Relaxed structures: R-3m KHoS2(10-14) on R-3 ZnPtF6(01-12)

3 cells of KHoS2(10-14) on 4 of ZnPtF6(01-12), with [12-3-1] along [2-1-10]; the film is strained by +3.3% and −1.5% in the plane and −0.3% along its normal. The learned potential PET-MAD placed the film on the substrate, for up to three pairs of terminations. DFT then relaxed up to 6 Å on each side of the interface, with the rest of the substrate held and the rest of the film rigid, and the same atoms of each slab alone.

The interface (120 F, 21 Ho, 21 K, 20 Pt, 42 S and 20 Zn atoms), relaxed in r2SCAN+rVV10:
244
Lattice="-9.7692 0 0 -4.8846 -10.7705 0 0 0 51.2" pbc="T T F"
F -11.487 -5.864 6.561
F -6.603 -5.864 6.561
F -6.603 -0.479 6.561
F -1.718 -0.479 6.561
F -13.78 -10.469 7.734
F -8.896 -10.469 7.734
F -13.07 -7.772 7.714
F -8.186 -7.772 7.714
F -8.896 -5.084 7.734
F -4.011 -5.084 7.734
F -8.186 -2.386 7.714
F -3.301 -2.386 7.714
Pt -12.214 -6.109 8.288
Pt -7.329 -6.109 8.288
Pt -7.329 -0.724 8.288
Pt -2.444 -0.724 8.288
Zn -9.69 -8.825 8.472
Zn -4.805 -8.825 8.472
Zn -9.69 -3.44 8.472
Zn -4.805 -3.44 8.472
F -11.373 -9.819 8.841
F -6.488 -9.819 8.841
F -10.642 -7.134 8.817
F -5.757 -7.134 8.817
F -11.373 -4.434 8.841
F -6.488 -4.434 8.841
F -5.757 -1.749 8.817
F -0.873 -1.749 8.817
F -8.093 -6.392 10.108
F -3.208 -6.392 10.108
F -8.093 -1.006 10.108
F -3.208 -1.006 10.108
F -13.809 -9.085 10.259
F -8.924 -9.085 10.259
F -8.924 -3.7 10.259
F -4.04 -3.7 10.259
F -11.328 -8.353 11.384
F -6.443 -8.353 11.384
F -10.567 -5.622 11.401
F -5.683 -5.622 11.401
F -6.443 -2.967 11.384
F -1.558 -2.967 11.384
F -5.683 -0.237 11.401
F -0.798 -0.237 11.401
Pt -9.762 -9.336 12.001
Pt -4.877 -9.336 12.001
Zn -12.22 -6.64 11.959
Zn -7.335 -6.64 11.959
Pt -9.762 -3.951 12.001
Pt -4.877 -3.951 12.001
Zn -7.335 -1.255 11.959
Zn -2.45 -1.255 11.959
F -13.065 -10.307 12.576
F -8.18 -10.307 12.576
F -8.972 -7.652 12.562
F -4.087 -7.652 12.562
F -8.18 -4.922 12.576
F -3.296 -4.922 12.576
F -8.972 -2.267 12.562
F -4.087 -2.267 12.562
F -10.561 -9.584 13.753
F -5.676 -9.584 13.753
F -11.42 -6.878 13.821
F -6.535 -6.878 13.821
F -10.561 -4.198 13.753
F -5.676 -4.198 13.753
F -6.535 -1.493 13.821
F -1.651 -1.493 13.821
F -13.009 -8.81 15.012
F -8.124 -8.81 15.012
F -8.916 -6.154 14.998
F -4.031 -6.154 14.998
F -8.124 -3.424 15.012
F -3.24 -3.424 15.012
F -8.916 -0.769 14.998
F -4.031 -0.769 14.998
Zn -9.769 -9.816 15.589
Zn -4.885 -9.816 15.589
Pt -12.212 -7.123 15.589
Pt -7.327 -7.123 15.589
Zn -9.769 -4.431 15.589
Zn -4.885 -4.431 15.589
Pt -7.327 -1.738 15.589
Pt -2.442 -1.738 15.589
F -10.623 -8.092 16.18
F -5.738 -8.092 16.18
F -11.414 -5.437 16.165
F -6.529 -5.437 16.165
F -10.623 -2.707 16.18
F -5.738 -2.707 16.18
F -6.529 -0.051 16.165
F -1.645 -0.051 16.165
F -13.862 -10.048 17.424
F -8.978 -10.048 17.424
F -13.003 -7.368 17.357
F -8.118 -7.368 17.357
F -8.978 -4.663 17.424
F -4.093 -4.663 17.424
F -8.118 -1.983 17.357
F -3.234 -1.983 17.357
F -11.358 -9.325 18.601
F -6.473 -9.325 18.601
F -10.567 -6.594 18.616
F -5.682 -6.594 18.616
F -11.358 -3.939 18.601
F -6.473 -3.939 18.601
F -5.682 -1.209 18.616
F -0.797 -1.209 18.616
Pt -9.777 -10.3 19.176
Pt -4.891 -10.297 19.175
Zn -12.202 -7.614 19.226
Zn -7.311 -7.61 19.224
Pt -9.779 -4.911 19.165
Pt -4.886 -4.915 19.189
Zn -7.319 -2.224 19.218
Zn -2.432 -2.221 19.232
F -8.97 -8.628 19.762
F -4.08 -8.632 19.769
F -8.208 -5.892 19.769
F -3.312 -5.9 19.776
F -8.982 -3.237 19.756
F -4.071 -3.247 19.773
F -8.209 -0.505 19.782
F -3.334 -0.512 19.795
F -10.598 -10.561 20.922
F -5.716 -10.552 20.915
F -10.644 -5.152 20.884
F -6.51 -7.954 21.047
F -5.648 -5.177 20.962
F -6.527 -2.421 21.043
F -11.439 -7.938 21.095
F -1.693 -2.321 21.12
F -8.886 -7.134 22.194
F -8.089 -4.474 22.239
F -8.155 -9.863 22.334
F -3.982 -7.083 22.35
F -3.199 -4.452 22.258
F -8.846 -1.744 22.34
F -13.053 -9.844 22.416
Zn -9.773 -5.47 22.599
F -3.943 -1.784 22.558
Zn -4.93 -0.098 22.687
Zn -0.071 -0.071 22.692
Pt -7.326 -8.14 22.835
Zn -4.857 -5.42 22.831
Pt -12.173 -8.14 22.907
Pt -7.258 -2.797 22.854
Pt -2.303 -2.834 22.933
F -11.258 -6.469 23.441
F -6.477 -6.454 23.436
F -10.439 -3.841 23.398
F -10.617 -9.26 23.524
F -5.777 -9.202 23.452
F -5.672 -3.789 23.479
F -6.386 -1.155 23.552
F -1.394 -1.193 23.636
F -8.222 -8.178 24.531
F -2.904 -3.523 24.647
F -7.947 -3.18 24.604
F -12.968 -8.258 24.672
K -7.868 -5.839 26.162
S -4.708 -5.197 26.396
K -9.574 -9.337 26.477
K -6.299 -2.263 26.454
S -6.239 -8.664 26.747
Ho -3.762 -7.691 26.803
Ho -2.316 -3.953 26.84
S -3.145 -1.356 26.755
S -11.041 -6.511 26.926
S -12.724 -10.315 26.975
S -9.557 -2.996 26.975
Ho -0.67 -0.427 27.04
S -3.762 -7.663 29.509
S -2.222 -4.057 29.541
Ho -11.004 -6.623 29.643
K -5.374 -4.868 29.559
S -0.539 -0.467 29.639
Ho -12.604 -10.245 29.674
K -6.982 -8.399 29.684
Ho -9.397 -3.072 29.679
K -3.754 -1.234 29.718
S -10.096 -9.197 29.834
S -8.473 -5.614 29.829
S -6.854 -2.059 29.835
S -12.653 -10.213 32.408
S -11.025 -6.623 32.408
S -9.397 -3.033 32.408
Ho -10.091 -9.226 32.586
K -4.393 -7.433 32.586
Ho -8.463 -5.636 32.586
K -2.765 -3.842 32.586
Ho -6.835 -2.046 32.586
K -1.137 -0.252 32.586
S -7.529 -8.242 32.765
S -5.9 -4.652 32.765
S -4.272 -1.062 32.765
S -10.084 -9.192 35.324
S -8.456 -5.602 35.324
S -6.828 -2.012 35.324
K -13.222 -10.002 35.501
Ho -7.522 -8.205 35.501
K -11.594 -6.411 35.501
Ho -5.894 -4.615 35.501
K -9.965 -2.821 35.501
Ho -4.266 -1.025 35.501
S -4.96 -7.221 35.68
S -3.331 -3.631 35.68
S -1.703 -0.041 35.68
S -7.515 -8.171 38.239
S -5.887 -4.581 38.239
S -4.259 -0.991 38.239
K -10.653 -8.98 38.417
Ho -4.953 -7.184 38.417
K -9.025 -5.39 38.417
Ho -3.325 -3.594 38.417
K -7.396 -1.8 38.417
Ho -1.697 -0.003 38.417
S -13.788 -9.79 38.596
S -12.16 -6.2 38.596
S -10.532 -2.61 38.596
S -4.933 -7.203 41.202
S -3.305 -3.613 41.202
S -1.677 -0.023 41.202
Ho -13.788 -9.771 41.369
S -11.193 -8.776 41.425
K -8.03 -8.001 41.362
Ho -12.16 -6.181 41.369
S -9.565 -5.186 41.425
K -6.402 -4.41 41.362
Ho -10.532 -2.591 41.369
S -7.936 -1.595 41.425
K -4.774 -0.82 41.362
S -13.651 -9.828 44.115
Ho -11.06 -8.83 44.069
S -12.023 -6.238 44.115
Ho -9.432 -5.24 44.069
S -10.395 -2.648 44.115
Ho -7.803 -1.65 44.069
K -7.075 -10.587 44.421
S -8.623 -7.764 44.436
K -5.447 -6.997 44.421
S -6.995 -4.174 44.436
K -3.819 -3.406 44.421
S -5.367 -0.584 44.436

The strained slab of R-3m KHoS2(10-14) alone (21 Ho, 21 K and 42 S atoms), relaxed in r2SCAN+rVV10:
84
Lattice="-9.7692 0 0 -4.8846 -10.7705 0 0 0 32" pbc="T T F"
K -9.577 -9.412 7.083
S -6.369 -8.656 7.097
K -7.945 -5.821 7.081
S -4.741 -5.066 7.096
K -6.322 -2.231 7.081
S -3.113 -1.475 7.097
S -12.773 -10.171 7.416
S -11.144 -6.58 7.416
S -9.516 -2.99 7.416
Ho -3.947 -7.586 7.481
Ho -2.319 -3.996 7.481
Ho -0.691 -0.406 7.481
S -3.811 -7.643 10.09
S -2.183 -4.053 10.09
S -0.555 -0.463 10.09
Ho -12.628 -10.233 10.154
K -6.992 -8.413 10.161
Ho -10.999 -6.643 10.154
K -5.364 -4.822 10.161
Ho -9.371 -3.053 10.153
K -3.737 -1.23 10.161
S -10.104 -9.207 10.316
S -8.475 -5.617 10.316
S -6.847 -2.027 10.316
S -12.638 -10.215 12.908
S -11.01 -6.625 12.908
S -9.382 -3.035 12.908
Ho -10.076 -9.228 13.085
K -4.378 -7.434 13.085
Ho -8.447 -5.638 13.085
K -2.75 -3.844 13.085
Ho -6.819 -2.048 13.085
K -1.122 -0.254 13.085
S -7.513 -8.244 13.264
S -5.885 -4.654 13.264
S -4.257 -1.064 13.264
S -10.069 -9.194 15.823
S -8.441 -5.604 15.823
S -6.812 -2.014 15.823
K -13.206 -10.003 16
Ho -7.507 -8.207 16
K -11.578 -6.413 16
Ho -5.878 -4.617 16
K -9.95 -2.823 16
Ho -4.25 -1.026 16
S -4.944 -7.223 16.179
S -3.316 -3.632 16.179
S -1.688 -0.042 16.179
S -7.5 -8.173 18.738
S -5.872 -4.582 18.738
S -4.244 -0.992 18.738
K -10.637 -8.982 18.916
Ho -4.938 -7.185 18.916
K -9.009 -5.392 18.916
Ho -3.31 -3.595 18.916
K -7.381 -1.802 18.916
Ho -1.681 -0.005 18.916
S -13.773 -9.791 19.095
S -12.145 -6.201 19.095
S -10.516 -2.611 19.095
S -4.918 -7.205 21.701
S -3.289 -3.614 21.701
S -1.661 -0.024 21.701
Ho -13.773 -9.773 21.868
S -11.178 -8.777 21.924
K -8.015 -8.002 21.861
Ho -12.145 -6.183 21.868
S -9.549 -5.187 21.924
K -6.387 -4.412 21.861
Ho -10.517 -2.593 21.868
S -7.921 -1.597 21.924
K -4.759 -0.822 21.861
S -13.636 -9.83 24.615
Ho -11.044 -8.832 24.568
S -12.008 -6.24 24.615
Ho -9.416 -5.242 24.568
S -10.379 -2.65 24.615
Ho -7.788 -1.652 24.568
K -7.06 -10.588 24.92
S -8.608 -7.766 24.936
K -5.432 -6.998 24.92
S -6.979 -4.176 24.936
K -3.803 -3.408 24.92
S -5.351 -0.586 24.936
